Relaxed structures: amorphous SiO2/HfO2 with an oxide layer of 75% Ga and 25% Ho

Each slab has the added oxide between SiO2 below and HfO2 above. Learned potentials melted, quenched and relaxed it. DFT then relaxed only its middle, for up to 12 steps.

A slab (Ga6Hf24Ho2O108Si24), relaxed in r2SCAN:
164
Lattice="10.5 0 0 0 10.5 0 0 0 29" pbc="T T F"
O 8.038 7.598 5.437
O 1.297 8.131 5.523
O 9.515 9.741 5.46
O 1.614 5.299 5.64
O 1.598 0.231 5.687
O 8.597 4.931 5.823
O 2.584 2.646 5.937
O 6.602 9.758 5.916
Si 0.568 9.525 6.02
Si 8.099 9.102 6.067
O 4.185 0.449 6.398
O 0.085 3.268 6.435
Si 1.607 3.85 6.445
Si 8.619 6.443 6.401
Si 1.216 6.733 6.364
Si 2.69 1.112 6.52
O 10.165 6.702 6.803
Si 9.147 3.828 6.899
O 7.977 2.748 7.064
Si 5.559 10.349 7.056
O 0.426 9.484 7.647
O 2.138 6.81 7.699
O 8.351 9.051 7.679
O 6.371 1.012 7.803
O 7.773 6.522 7.774
O 2.039 4.202 7.963
O 2.243 1.185 8.089
O 9.152 0.88 8.264
Si 7.746 1.691 8.26
O 5.19 9.317 8.288
O 9.245 4.48 8.407
Si 9.56 9.828 8.434
Si 2.451 5.575 8.711
O 4.411 2.951 8.975
O 6.657 4.666 9.034
Si 8.066 5.465 8.954
O 4.051 5.562 8.957
Si 3.344 1.705 9.298
Si 5.073 4.378 9.482
O 7.535 2.153 9.817
Si 5.21 9.676 9.846
O 4.306 0.533 9.91
O 1.332 5.889 9.879
O 9.445 9.372 9.98
O 8.929 6.132 10.179
O 6.763 9.655 10.34
O 2.324 2.153 10.455
O 4.523 8.51 10.694
Si 10.465 5.83 10.769
O 4.968 4.481 11.101
Si 8.221 9.539 11.059
O 10.455 4.302 11.263
Si 7.594 1.862 11.425
O 8.346 0.472 11.775
O 3.389 6.536 11.81
O 6.096 1.927 12.023
Si 2.312 2.539 12.015
O 0.089 6.846 12.047
Si 4.09 7.948 12.125
O 8.561 2.889 12.197
O 2.542 4.133 12.172
Si 3.876 5.043 12.182
O 8.418 8.377 12.168
Si 10.082 3.333 12.475
O 0.801 2.205 12.576
O 3.525 1.821 12.792
Si 9.809 7.976 12.948
O 3.288 9.005 13.012
O 5.327 7.693 13.237
Si 5.089 1.75 13.3
O 0.146 9.257 13.35
O 4.491 5.017 13.649
O 5.264 0.272 13.905
O 10.033 4.047 13.902
O 9.396 7.132 14.361
O 5.46 2.73 14.506
Ga 5.46 6.248 14.486
Hf 4.507 9.139 14.626
Ga 10.314 5.57 14.763
Ho 0.854 10.411 14.99
O 1.68 5.724 15.226
O 6.665 9.09 15.259
O 6.92 6.226 15.509
O 2.602 9.093 15.497
O 3.055 2.43 15.829
O 4.378 7.202 15.809
O 10.41 1.87 15.921
Ga 2.592 4.164 15.894
Ga 2.506 7.312 15.955
Hf 8.083 7.925 16.093
O 10.064 9.206 16.141
Ga 6.804 0.21 16.201
O 7.403 1.978 16.18
Ga 8.96 2.998 16.197
O 9.571 4.858 16.309
O 4.322 4.656 16.42
Hf 5.096 2.671 16.459
O 5.068 0.586 16.831
O 7.829 9.777 17.41
O 1.634 0.196 17.484
O 1.579 3.997 17.575
O 6.53 4.021 17.586
Hf 5.586 5.795 17.598
O 1.594 7.17 17.578
O 6.899 7.32 17.684
O 9.5 7.289 17.702
Hf 0.617 1.922 17.86
Hf 0.059 5.498 18.071
Hf 0.139 9.188 18.123
O 9.419 3.226 18.155
O 4.118 2.535 18.491
Ho 3.54 0.252 18.581
O 9.854 0.596 18.613
O 4.041 8.678 18.6
O 3.977 5.653 18.883
Hf 7.769 3.828 19.219
Hf 7.98 0.057 19.281
Hf 2.883 3.858 19.26
Hf 8.061 7.323 19.319
Hf 2.828 7.375 19.272
O 9.139 5.459 19.422
O 7.092 1.946 19.646
O 1.615 2.226 19.629
O 9.289 8.93 19.614
O 1.441 5.517 19.696
O 6.635 5.577 19.657
O 1.5 8.9 19.668
O 6.773 9.009 19.802
O 2.721 0.272 21.364
O 7.971 0.271 21.368
O 2.719 3.772 21.366
O 7.971 3.771 21.37
O 2.721 7.272 21.363
O 7.973 7.27 21.369
O 0.193 0.271 21.557
O 5.443 0.272 21.561
O 0.191 3.772 21.561
O 5.441 3.769 21.56
O 0.192 7.272 21.56
O 5.445 7.27 21.559
Hf 1.307 2.023 21.847
Hf 1.306 5.523 21.847
Hf 1.308 9.022 21.845
Hf 6.559 9.021 21.85
Hf 6.559 2.022 21.853
Hf 6.558 5.52 21.851
Hf 3.971 7.27 22.947
Hf 3.971 0.27 22.95
Hf 9.224 0.27 22.951
Hf 3.97 3.769 22.951
Hf 9.221 3.771 22.954
Hf 9.222 7.271 22.953
O 2.676 2.023 23.322
O 7.928 2.023 23.328
O 2.675 5.526 23.321
O 7.926 5.523 23.326
O 2.677 9.024 23.32
O 7.927 9.024 23.326
O 5.118 2.02 23.377
O 10.369 2.02 23.374
O 5.116 5.519 23.373
O 10.368 5.522 23.375
O 5.118 9.02 23.373
O 10.37 9.021 23.373

A slab (Ga6Hf24Ho2O108Si24), relaxed in r2SCAN:
164
Lattice="10.5 0 0 0 10.5 0 0 0 29" pbc="T T F"
O 3.55 8.438 5.292
O 6.117 7.909 5.353
O 8.722 7.001 5.524
O 0.806 8.001 5.486
O 2.307 5.9 5.733
Si 2.321 7.546 5.914
O 5.354 0.035 5.951
O 6.654 5.325 5.994
Si 4.986 8.916 5.978
Si 7.18 6.887 6.084
O 6.625 2.439 6.355
Si 10.06 7.42 6.39
O 7.717 10.283 6.819
Si 6.469 0.862 6.876
O 0.992 3.598 6.927
Si 6.401 3.985 6.936
Si 1.484 5.181 6.981
O 0.138 6.085 7.151
O 9.618 8.591 7.442
O 4.889 4.062 7.506
O 2.421 7.739 7.528
O 7.299 7.582 7.569
O 4.834 8.659 7.584
Si 8.091 9.01 7.807
O 7.447 4.266 8.136
O 2.571 5.163 8.207
Si 1.266 2.675 8.261
O 0.709 1.144 8.374
Si 3.432 8.661 8.379
O 2.777 10.134 8.371
O 6.251 1.048 8.5
O 2.889 2.609 8.453
Si 3.678 4.028 8.573
Si 1.478 0.043 9.262
O 8.316 9.272 9.389
O 0.728 3.556 9.501
O 0.553 9.253 9.491
Si 7.572 4.083 9.768
O 3.656 8.136 9.869
Si 6.274 1.31 10.07
O 4.082 4.373 10.073
O 7.314 2.544 10.256
O 9.002 4.495 10.317
Si 9.655 9.142 10.334
O 6.52 5.046 10.557
O 1.634 0.754 10.738
O 4.873 1.745 10.765
Si 10.442 3.973 10.842
O 6.656 10.467 10.888
Si 5.038 5.036 11.17
O 9.779 7.773 11.167
O 9.636 0.002 11.26
Si 3.724 7.875 11.465
Si 0.32 1.016 11.714
O 10.325 2.564 11.677
O 0.576 5.176 11.709
O 4.53 6.47 11.656
O 2.241 7.863 12.089
O 4.721 9.023 12.094
Si 6.145 9.763 12.236
Ga 5 2.057 12.51
O 4.9 4.033 12.489
Hf 0.474 7.022 12.565
O 7.295 8.831 12.847
O 0.782 0.647 13.216
O 5.961 0.563 13.302
Ga 3.388 4.08 13.684
O 9.93 8.518 13.732
O 3.907 2.223 13.914
O 2.644 5.794 13.867
O 1.707 3.3 14.009
Si 8.378 8.762 14.069
O 10.247 5.956 14.281
Hf 2.131 1.27 14.438
Ga 0.419 4.322 14.767
O 3.188 10.16 14.864
O 8.23 10.236 14.879
Ga 6.439 0.319 15.136
O 7.873 7.626 15.108
O 9.617 3.111 15.22
O 7.132 4.143 15.421
O 4.148 4.614 15.466
Si 2.973 5.848 15.456
Ga 9.239 6.643 15.763
O 3.4 7.271 15.988
O 5.67 9.43 16.091
O 1.165 1.333 16.151
O 5.992 1.705 16.223
Ga 5.58 3.634 16.173
Si 8.503 3.765 16.199
O 1.639 5.193 16.216
Ho 10.007 10.344 16.379
Hf 3.568 9.221 16.496
O 10.206 7.9 16.732
O 9.227 5.117 16.777
O 1.571 9.357 17.205
O 8.207 2.827 17.522
O 8.143 10.265 17.712
O 3.444 0.461 17.771
Hf 6.589 8.765 17.803
O 7.692 7.174 17.915
Si 0.782 8.158 17.94
O 5.616 3.528 17.991
Hf 1.73 1.686 18.137
O 2.892 3.471 18.062
Hf 6.56 1.712 18.327
Hf 1.37 4.925 18.288
O 1.88 7.016 18.311
O 4.646 8.237 18.254
O 0.013 0.617 18.481
O 0.411 3.207 18.483
O 5.915 10.364 18.891
O 10.301 8.531 19.21
O 10.251 5.614 19.265
Ho 9.049 3.677 19.446
Hf 4.239 3.797 19.547
O 4.958 5.631 19.507
Hf 8.754 6.913 19.554
Hf 3.603 7.051 19.571
Hf 9.073 10.336 19.573
Hf 4.051 0.124 19.661
O 5.149 1.962 19.84
O 7.998 1.645 19.913
O 2.508 1.553 20.029
O 2.511 5.197 20.008
O 7.787 8.766 20.043
O 7.762 5.288 20.116
O 2.884 8.909 20.119
O 3.776 0.026 21.706
O 9.028 0.028 21.71
O 3.772 3.536 21.712
O 9.022 3.534 21.711
O 3.773 7.025 21.711
O 9.022 7.03 21.71
O 1.248 0.029 21.909
O 6.499 0.027 21.899
O 1.243 3.529 21.901
O 6.493 3.53 21.905
O 1.244 7.028 21.902
O 6.494 7.028 21.907
Hf 2.36 1.78 22.191
Hf 7.611 1.78 22.187
Hf 2.363 5.28 22.193
Hf 7.612 5.279 22.193
Hf 2.363 8.777 22.189
Hf 7.614 8.778 22.192
Hf 5.028 0.026 23.29
Hf 10.275 0.028 23.298
Hf 5.025 3.529 23.297
Hf 10.274 3.529 23.295
Hf 5.025 7.027 23.298
Hf 10.276 7.028 23.296
O 0.919 1.78 23.72
O 3.728 1.781 23.662
O 6.169 1.776 23.712
O 8.976 1.782 23.663
O 0.923 5.276 23.719
O 3.729 5.286 23.671
O 6.173 5.275 23.722
O 8.98 5.286 23.668
O 0.924 8.776 23.718
O 3.732 8.779 23.661
O 6.175 8.78 23.719
O 8.982 8.781 23.668

A slab (Ga6Hf24Ho2O108Si24), relaxed in r2SCAN:
164
Lattice="10.5 0 0 0 10.5 0 0 0 28" pbc="T T F"
O 10.174 3.996 5.019
O 0.719 6.55 5.087
O 10.313 9.225 5.18
O 7.575 3.194 5.321
O 9.475 1.37 5.41
O 2.319 4.42 5.398
O 6.128 1.006 5.497
Si 9.132 2.937 5.728
O 4.923 3.544 5.672
Si 0.816 5 5.651
Si 0.765 8.012 5.791
O 4.152 6.164 5.94
O 2.261 8.677 5.851
Si 6.217 2.586 5.998
Si 10.264 0.127 6.064
O 5.412 8.695 6.074
Si 3.755 4.588 6.17
O 3.888 0.28 6.25
O 1.303 0.606 6.28
Si 5.433 10.312 6.391
Si 2.505 10.096 6.653
Si 4.936 7.294 6.816
O 0.504 5.069 7.249
O 9.269 3.171 7.332
O 6.242 6.45 7.263
O 0.287 7.834 7.335
O 9.679 10.195 7.527
O 6.409 2.52 7.623
O 3.454 4.271 7.734
O 8.171 8.088 7.685
O 6.099 10.469 7.874
Si 9.75 4.507 8.117
O 4.032 7.667 8.12
Si 9.619 8.668 8.085
O 8.523 5.543 8.243
O 2.544 9.824 8.245
Si 7.463 6.754 8.256
Si 6.594 1.3 8.685
Si 3.134 8.603 9.117
O 8.106 1.012 9.219
O 2.168 2.687 9.319
Si 3.237 3.922 9.294
O 10.249 3.894 9.552
O 9.654 9.171 9.626
O 7.003 7.155 9.747
O 0.118 1.222 9.907
O 1.893 7.878 9.875
Si 9.305 0.267 10.01
O 5.715 1.375 10.018
O 4.616 3.62 10.048
Si 0.765 2.666 10.124
O 2.611 5.049 10.284
O 4.083 9.19 10.26
O 10.239 6.456 10.4
Si 5.451 2.618 11.003
Si 0.833 7.459 11.024
O 6.856 3.36 11.315
Ga 10.443 4.908 11.398
Si 7.043 7.391 11.356
O 4.055 6.814 11.454
O 8.993 0.065 11.583
O 0.904 3.263 11.628
Si 4.361 8.401 11.653
Si 2.988 5.665 11.774
O 5.956 8.482 11.845
O 6.707 5.949 11.958
O 8.407 7.963 11.986
O 0.377 8.689 11.968
O 1.501 6.339 12.12
O 4.684 2.139 12.34
Si 7.371 4.525 12.316
O 8.97 4.67 12.368
Si 9.378 9.202 12.387
O 3.407 8.967 12.778
O 3.341 4.753 13.057
Ho 2.895 2.314 13.827
O 6.93 4.205 13.834
O 7.252 1.079 13.924
Ga 5.58 1.64 14.022
O 9.275 9.498 13.965
O 1.551 0.139 14.547
O 4.206 0.456 14.478
Hf 3.077 9.301 14.688
O 1.835 3.873 14.762
O 4.688 3.012 14.931
O 9.491 3.431 14.864
Ga 2.972 5.408 14.86
O 9.131 6.723 14.859
Ga 8.325 1.971 15.022
O 3.591 7.175 14.953
Ga 8.243 8.366 14.951
Hf 8.209 5.022 15.129
O 6.514 7.876 15.069
Hf 0.47 0.034 16.26
O 7.191 2.716 16.327
Hf 0.549 3.703 16.282
O 1.515 8.674 16.299
O 9.319 1.278 16.445
O 1.456 1.873 16.421
O 1.529 5.593 16.383
Hf 5.256 7.14 16.404
O 4.108 5.189 16.498
O 6.747 5.43 16.595
O 9.169 8.942 16.566
O 4.152 9.092 16.57
O 9.428 5.041 16.849
Hf 5.289 3.513 16.894
Ho 10.463 7.071 16.862
O 4.301 1.707 17.119
Ga 5.035 0.022 17.362
O 6.769 0.174 17.766
O 6.366 7.975 17.812
O 1.464 0.026 18.069
Hf 8.037 1.818 18.137
Hf 2.563 1.867 18.2
O 1.46 3.661 18.156
Hf 2.654 5.401 18.179
Hf 2.591 8.726 18.183
Hf 7.97 5.044 18.308
Hf 7.982 8.936 18.261
O 6.622 3.517 18.522
O 1.404 7.098 18.515
O 3.949 7.056 18.475
O 3.922 3.673 18.636
O 8.941 7.036 18.614
O 9.178 3.448 18.718
O 9.103 0.127 18.774
O 3.876 10.412 18.797
O 2.729 1.811 20.344
O 7.98 1.813 20.348
O 2.721 5.297 20.346
O 7.971 5.297 20.348
O 2.728 8.801 20.345
O 7.98 8.8 20.346
O 0.004 1.802 20.538
O 5.255 1.806 20.541
O 5.247 5.305 20.547
O 10.497 5.299 20.543
O 0.004 8.797 20.535
O 5.25 8.802 20.542
Hf 9.39 0.05 20.828
Hf 4.139 0.055 20.83
Hf 9.38 3.549 20.834
Hf 4.133 3.553 20.833
Hf 9.385 7.048 20.831
Hf 4.133 7.052 20.834
Hf 1.471 1.802 21.926
Hf 6.722 1.805 21.931
Hf 1.466 5.297 21.93
Hf 6.717 5.302 21.934
Hf 1.47 8.798 21.926
Hf 6.72 8.802 21.928
O 2.762 0.054 22.295
O 8.013 0.054 22.295
O 2.757 3.551 22.304
O 8.007 3.553 22.309
O 2.758 7.05 22.301
O 8.01 7.05 22.299
O 0.323 0.048 22.353
O 5.573 0.053 22.356
O 0.316 3.549 22.36
O 5.566 3.553 22.362
O 0.319 7.05 22.358
O 5.569 7.057 22.364

A slab (Ga6Hf24Ho2O108Si24), relaxed in r2SCAN:
164
Lattice="10.5 0 0 0 10.5 0 0 0 29" pbc="T T F"
O 3.506 0.895 5.316
O 6.03 0.002 5.443
O 8.492 1.073 5.544
O 0.724 1.404 5.466
O 3.828 8.836 5.755
Si 4.524 10.298 5.979
Si 2.151 1.126 6.199
Si 9.848 1.529 6.323
O 1.508 7.546 6.316
Si 7.138 0.727 6.389
O 4.62 3.964 6.428
O 7.426 4.479 6.372
O 1.972 4.996 6.525
O 9.909 5.659 6.606
O 9.697 3.078 6.73
Si 2.565 8.672 6.799
O 1.912 10.171 6.921
O 6.497 2.115 6.959
Si 6.124 3.7 7.031
Si 0.924 6.165 6.99
O 2.488 2.455 7.095
Si 3.104 3.962 7.095
Si 8.919 4.444 7.078
O 4.598 0.019 7.617
O 9.974 0.565 7.636
O 7.571 10.186 7.572
O 3.237 8.404 8.274
Si 8.942 10.105 8.455
O 6.092 4.233 8.574
O 3.309 4.565 8.56
O 0.801 6.593 8.559
O 8.658 4.427 8.697
O 9.435 8.549 8.689
Si 4.135 9.627 8.902
Si 4.684 4.204 9.456
Si 10.24 7.422 9.526
O 3.27 0.24 9.75
O 8.852 0.345 9.874
O 5.262 9.101 9.945
O 4.465 2.681 10.025
O 9.069 6.472 10.131
Si 8.875 4.881 10.203
O 4.847 5.293 10.643
Si 3.791 1.399 10.75
O 0.491 8.049 10.787
O 10.186 4.223 10.954
O 7.594 4.42 11.082
Si 8.499 0.398 11.441
Si 5.659 9.711 11.395
O 3.061 7.009 11.627
O 7.211 9.899 11.563
O 4.926 0.639 11.674
O 2.638 1.855 11.771
O 8.076 1.909 11.791
Si 3.884 5.674 11.89
O 2.856 4.447 12.035
Ga 1.345 7.156 12.092
Si 7.707 3.377 12.333
O 9.536 10.304 12.477
Si 10.376 4.363 12.581
O 5.218 8.751 12.673
Si 2.501 3.081 12.815
O 0.279 5.893 12.934
O 7.841 7.415 13.004
O 6.303 3.34 13.088
O 0.934 3.261 13.181
O 8.932 3.981 13.246
O 4.681 5.865 13.33
O 1.149 8.387 13.488
Ho 9.459 8.614 13.668
Hf 6.191 7.175 13.784
O 3.575 2.939 14.048
Ga 4.777 9.765 14.193
O 3.085 10.189 14.179
Ga 5.39 2.379 14.267
O 5.916 0.628 14.602
Si 1.823 9.318 14.626
O 0.635 10.418 14.905
O 6.689 5.751 15.136
O 1.973 5.015 15.336
O 5.854 8.627 15.342
O 8.733 10.022 15.391
Ho 4.008 4.846 15.49
O 9.272 2.093 15.598
Si 9.929 0.627 15.698
O 8.916 7.285 15.765
O 5.433 3.177 15.904
O 2.154 8.348 15.855
Ga 6.987 10.228 15.934
Si 8.026 5.933 15.996
Ga 0.438 5.019 16.127
O 9.104 4.719 16.223
O 10.444 0.842 17.25
O 6.967 1.044 17.264
O 4.02 6.57 17.335
O 0.438 6.388 17.447
O 7.357 6.367 17.48
Hf 9.135 2.626 17.574
O 0.589 3.602 17.608
O 3.692 3.977 17.631
O 7.347 9.014 17.584
O 3.705 1.484 17.656
Hf 5.493 2.576 17.827
O 7.352 3.586 17.846
Hf 2.192 7.898 17.786
O 0.343 8.89 17.784
O 3.949 9.109 17.76
Hf 9.177 7.798 17.868
Hf 5.583 7.854 17.935
Ga 2.28 2.693 18.178
Hf 7.29 0.013 19.136
Hf 3.755 0.074 19.144
Hf 3.883 5.318 19.137
Hf 0.248 10.453 19.109
O 1.863 1.186 19.24
O 8.964 1.23 19.151
Hf 7.397 5.104 19.173
Hf 0.417 5.18 19.175
O 2.167 6.423 19.278
O 5.661 6.418 19.341
O 9.145 6.405 19.303
O 5.572 1.131 19.382
O 9.218 3.918 19.529
O 5.532 3.895 19.552
O 5.671 9.085 19.596
O 2.102 9.178 19.555
O 9.019 9.151 19.564
O 2.127 3.912 19.655
O 0.352 5.047 21.258
O 3.837 5.048 21.258
O 7.341 5.047 21.254
O 0.35 10.298 21.262
O 3.846 10.296 21.265
O 7.349 10.297 21.267
O 0.351 2.521 21.46
O 3.849 2.52 21.458
O 7.353 2.522 21.455
O 0.345 7.772 21.453
O 3.844 7.771 21.459
O 7.346 7.771 21.45
Hf 2.099 3.638 21.746
Hf 5.599 3.637 21.74
Hf 9.102 3.636 21.742
Hf 2.095 8.889 21.746
Hf 5.596 8.889 21.75
Hf 9.097 8.889 21.745
Hf 0.351 1.05 22.849
Hf 3.85 1.051 22.849
Hf 7.351 1.054 22.849
Hf 0.345 6.303 22.843
Hf 3.842 6.299 22.843
Hf 7.344 6.301 22.838
O 2.095 5.009 23.22
O 5.592 5.008 23.209
O 9.095 5.01 23.209
O 2.097 10.258 23.221
O 5.599 10.258 23.222
O 9.104 10.258 23.219
O 2.102 2.2 23.276
O 5.603 2.201 23.269
O 9.1 2.201 23.276
O 5.597 7.448 23.271
O 2.091 7.451 23.273
O 9.092 7.451 23.27

A slab (Ga6Hf24Ho2O108Si24), relaxed in r2SCAN:
164
Lattice="10.5 0 0 0 10.5 0 0 0 29" pbc="T T F"
O 4.682 3.587 5.483
O 3.889 1.062 5.567
O 7.399 4.626 5.595
O 5.248 6.187 5.561
O 4.439 8.883 5.657
O 2.062 2.992 5.92
O 0.279 1.008 6
Si 5.783 4.693 5.979
Si 3.622 2.554 6.206
O 9.86 3.636 6.171
O 9.553 6.292 6.329
O 8.658 9.953 6.256
Si 5.192 7.603 6.355
Si 4.602 10.347 6.365
O 6.201 0.14 6.532
Si 0.587 2.57 6.492
Si 8.778 4.847 6.496
O 6.732 8.081 6.632
O 0.325 8.695 6.767
Si 10.162 10.208 6.797
Si 7.301 9.563 7.035
Si 10.303 7.266 7.421
O 5.727 4.439 7.571
O 4.367 7.405 7.726
O 3.867 2.398 7.826
O 4.069 10.345 7.91
O 8.222 4.952 8.042
O 1.017 6.368 8.037
O 0.714 2.523 8.107
O 10.142 0.188 8.351
O 7.586 9.566 8.637
Si 6.739 4.906 8.729
O 9.318 7.638 8.665
Si 4.22 1.172 8.852
Si 10.347 1.604 9.119
Si 4.479 6.776 9.199
O 8.879 2.215 9.437
O 3.179 5.813 9.403
O 5.978 6.173 9.355
Si 1.573 6.01 9.555
Si 8.545 8.672 9.634
O 2.959 1.246 9.824
O 5.463 1.367 9.857
O 6.917 3.898 9.962
O 1.033 4.68 10.373
O 4.352 7.881 10.367
O 0.532 1.392 10.55
O 1.013 7.187 10.492
Si 8.148 3.072 10.592
O 9.734 9.24 10.594
O 1.825 9.542 10.628
O 7.561 8.006 10.714
Si 1.941 0.607 10.806
Si 0.627 8.586 11.171
O 9.233 3.979 11.359
Ga 5.449 2.112 11.535
O 7.366 2.273 11.769
Si 0.218 4.481 11.769
Si 4.451 7.805 11.976
O 4.257 3.289 12.181
O 2.216 1.017 12.339
Si 7.311 8 12.316
O 5.898 7.217 12.469
O 4.426 9.365 12.477
O 3.334 6.919 12.677
O 0.773 3.233 12.812
O 0.622 8.611 12.765
O 0.173 5.633 12.852
O 7.037 9.529 12.888
Si 0.983 1.659 13.117
O 9.947 0.976 13.217
O 5.596 1.163 13.214
O 8.45 7.368 13.209
Si 5.576 10.031 13.387
Ho 7.96 2.23 13.922
Ga 3.818 3.678 13.866
Ga 9.941 8.021 13.981
O 5.032 5.052 14.392
Ga 3.505 6.316 14.366
O 8.34 4.234 14.521
O 2.434 4.774 14.472
O 1.317 1.188 14.667
Si 10.313 0.515 14.832
Ho 0.271 4.827 14.798
O 5.295 9.938 14.984
O 9.95 9.52 15.175
Ga 5.029 1.192 15.336
O 3.624 2.412 15.296
Hf 6.726 5.068 15.447
O 10.179 6.831 15.382
O 6.51 2.284 15.532
O 9.492 1.693 15.584
O 6.532 6.996 15.687
O 3.068 7.45 15.686
O 0.988 3.358 17.031
O 5.68 4.284 17.041
Hf 2.735 2.199 17.163
O 1.19 0.851 17.297
O 4.687 1.198 17.311
O 8.214 5.937 17.26
O 1.207 5.962 17.272
O 8.292 3.38 17.374
Hf 9.957 7.162 17.351
O 8.06 0.925 17.497
Hf 9.875 2.073 17.637
Hf 2.786 7.406 17.573
Hf 6.618 7.428 17.584
Hf 6.532 2.359 17.664
O 4.699 6.698 17.75
O 8.496 8.463 17.946
O 0.884 8.46 17.991
O 3.154 3.714 18.432
O 6.099 9.202 18.425
O 3.253 9.188 18.474
Hf 1.248 4.686 18.794
Hf 4.82 4.972 18.805
Hf 8.265 4.72 18.909
Hf 7.92 10.116 18.891
Hf 1.426 10.159 18.866
Ga 4.666 10.397 18.877
O 9.96 0.629 19.24
O 10.043 3.51 19.152
O 9.973 6.113 19.235
O 2.958 1.054 19.261
O 6.461 3.647 19.264
O 2.849 6.096 19.325
O 6.614 6.214 19.309
O 6.339 0.983 19.358
O 1.209 5.001 20.964
O 4.707 5.001 20.963
O 8.203 5.003 20.966
O 1.218 10.251 20.96
O 4.719 10.251 20.965
O 8.214 10.253 20.961
O 1.211 2.28 21.154
O 4.712 2.279 21.161
O 8.211 2.283 21.157
O 1.212 7.53 21.158
O 4.714 7.53 21.16
O 8.213 7.53 21.159
Hf 2.961 1.166 21.444
Hf 6.462 1.166 21.447
Hf 9.961 1.168 21.44
Hf 2.962 6.417 21.445
Hf 6.461 6.415 21.448
Hf 9.961 6.417 21.447
Hf 1.209 3.752 22.547
Hf 4.708 3.754 22.549
Hf 1.215 9.004 22.546
Hf 8.215 9.004 22.547
Hf 8.208 3.753 22.551
Hf 4.716 9.004 22.55
O 6.452 5.048 22.924
O 9.954 5.048 22.92
O 2.957 5.051 22.921
O 2.966 10.302 22.921
O 6.467 10.3 22.923
O 9.964 10.299 22.913
O 2.956 2.608 22.97
O 6.46 2.606 22.975
O 9.961 2.605 22.971
O 2.964 7.86 22.97
O 6.466 7.856 22.975
O 9.965 7.857 22.974

A slab (Ga6Hf24Ho2O108Si24), relaxed in r2SCAN:
164
Lattice="10.5 0 0 0 10.5 0 0 0 29" pbc="T T F"
O 6.337 0.711 5.426
O 6.951 3.549 5.356
O 4.456 2.57 5.727
O 8.089 6.135 5.682
O 9.718 8.455 5.739
Si 6.037 2.273 5.868
O 7.079 8.586 5.908
O 1.895 8.942 5.891
O 0.237 0.528 6.033
Si 7.242 4.876 6.329
Si 8.378 7.651 6.274
Si 0.393 9.435 6.332
Si 6.135 9.835 6.348
O 2.039 2.406 6.364
O 3.613 6.975 6.418
O 4.548 9.423 6.398
O 5.799 5.492 6.722
Si 3.227 8.515 6.745
Si 0.662 1.818 6.939
O 9.952 2.892 6.854
Si 3.451 2.865 6.983
O 3.433 4.455 7.265
Si 4.321 5.8 7.288
O 6.229 2.314 7.465
O 8.01 4.345 7.673
O 6.647 10.227 7.845
O 8.595 7.397 7.861
O 0.296 9.447 7.945
Si 8.977 3.139 8.137
O 2.76 8.645 8.319
O 3.767 2.085 8.4
Si 6.831 1.205 8.466
O 0.946 1.65 8.55
O 8.358 1.677 8.568
O 4.397 6.359 8.785
Si 1.286 8.733 9.007
O 0.512 7.299 9.184
Si 9.331 7.57 9.318
O 9.864 3.506 9.453
O 5.982 1.428 9.819
Si 4.53 2.184 9.812
Si 0.415 2.353 9.929
O 4.759 3.791 9.993
O 9.351 9.062 10.098
Si 4.349 5.41 10.167
O 8.334 6.645 10.188
O 1.387 9.671 10.406
O 10.173 1.145 10.741
O 3.622 1.171 10.742
O 2.781 5.305 10.664
O 1.543 3.007 10.868
Si 10.29 10.067 10.974
O 5.226 6.146 11.26
O 3.85 8.992 11.364
Si 3.026 10.324 11.407
Si 8.272 5.937 11.645
Si 2.334 4.154 11.723
O 7.521 4.474 11.732
O 9.807 5.726 11.989
O 3.713 3.616 12.467
O 10.136 9.754 12.517
O 2.217 0.21 12.726
O 7.553 6.969 12.757
Ho 4.795 7.577 12.762
O 1.502 4.651 12.988
Si 7.285 3.811 13.212
O 7.378 2.217 13.381
Ga 10.173 4.855 13.515
Si 4.306 4.451 13.744
O 5.894 4.378 13.815
O 3.712 5.961 13.861
O 8.4 4.57 14.143
O 4.181 9.362 14.092
Si 9.888 9.799 14.116
Si 7.715 7.531 14.298
O 8.576 8.901 14.307
O 0.341 6.231 14.65
O 6.167 7.877 14.631
Hf 2.463 10.161 14.656
O 9.661 0.778 14.758
O 0.273 3.51 14.763
O 0.676 9.132 14.888
Ga 7.929 1.512 14.99
O 3.698 3.796 15.122
Hf 1.838 4.901 15.178
O 2.305 1.41 15.532
O 8.376 6.702 15.501
O 6.851 0.183 15.75
Hf 5.377 9.378 15.796
Ga 0.592 2.158 15.978
O 8.212 2.94 16.13
Ga 8.306 4.894 16.126
Hf 10.458 7.233 16.372
O 3.438 9.732 16.473
O 1.901 6.346 16.598
O 1.619 3.615 16.788
Hf 3.472 2.86 17.005
O 9.836 5.433 17.202
O 6.93 4.753 17.429
O 0.516 1.075 17.521
O 5.383 1.943 17.509
O 9.071 8.439 17.464
O 5.955 8.764 17.584
O 1.072 8.479 17.763
O 8.343 1.126 17.937
Hf 7.255 2.823 17.977
O 3.682 4.499 18.08
Hf 7.71 9.777 18.103
Hf 2.191 10.2 18.119
Ga 2.604 6.1 18.29
O 3.04 1.591 18.501
O 4.062 6.969 18.803
Ho 5.502 5.263 19.111
O 8.864 3.286 19.154
Hf 10.058 1.501 19.293
Hf 10.121 4.932 19.293
Hf 10.189 8.344 19.331
O 3.852 9.837 19.252
Hf 4.84 1.18 19.385
Ga 5.108 8.368 19.396
O 1.254 6.32 19.536
O 9.221 6.652 19.614
O 9.021 9.955 19.618
O 6.104 3.028 19.712
O 0.801 3.143 19.748
O 6.336 10.279 19.667
O 6.404 7.008 19.826
O 1.045 10.239 19.774
O 5.124 1.432 21.407
O 10.375 1.431 21.401
O 5.125 4.931 21.408
O 10.375 4.932 21.402
O 5.126 8.431 21.407
O 10.376 8.431 21.403
O 2.403 1.427 21.602
O 7.651 1.427 21.603
O 2.403 4.927 21.601
O 7.651 4.928 21.602
O 2.404 8.427 21.599
O 7.653 8.426 21.603
Hf 1.29 3.177 21.886
Hf 6.539 3.177 21.891
Hf 1.29 6.677 21.885
Hf 6.539 6.677 21.891
Hf 1.291 10.177 21.886
Hf 6.54 10.176 21.892
Hf 3.875 1.425 22.992
Hf 9.128 1.426 22.986
Hf 3.875 4.926 22.991
Hf 9.127 4.926 22.988
Hf 3.875 8.425 22.99
Hf 9.128 8.425 22.989
O 2.73 3.178 23.413
O 5.171 3.179 23.365
O 7.982 3.177 23.413
O 10.422 3.178 23.358
O 2.729 6.676 23.413
O 5.171 6.68 23.365
O 7.982 6.676 23.416
O 10.423 6.679 23.36
O 2.73 10.176 23.414
O 5.171 10.178 23.364
O 7.982 10.176 23.415
O 10.422 10.18 23.359
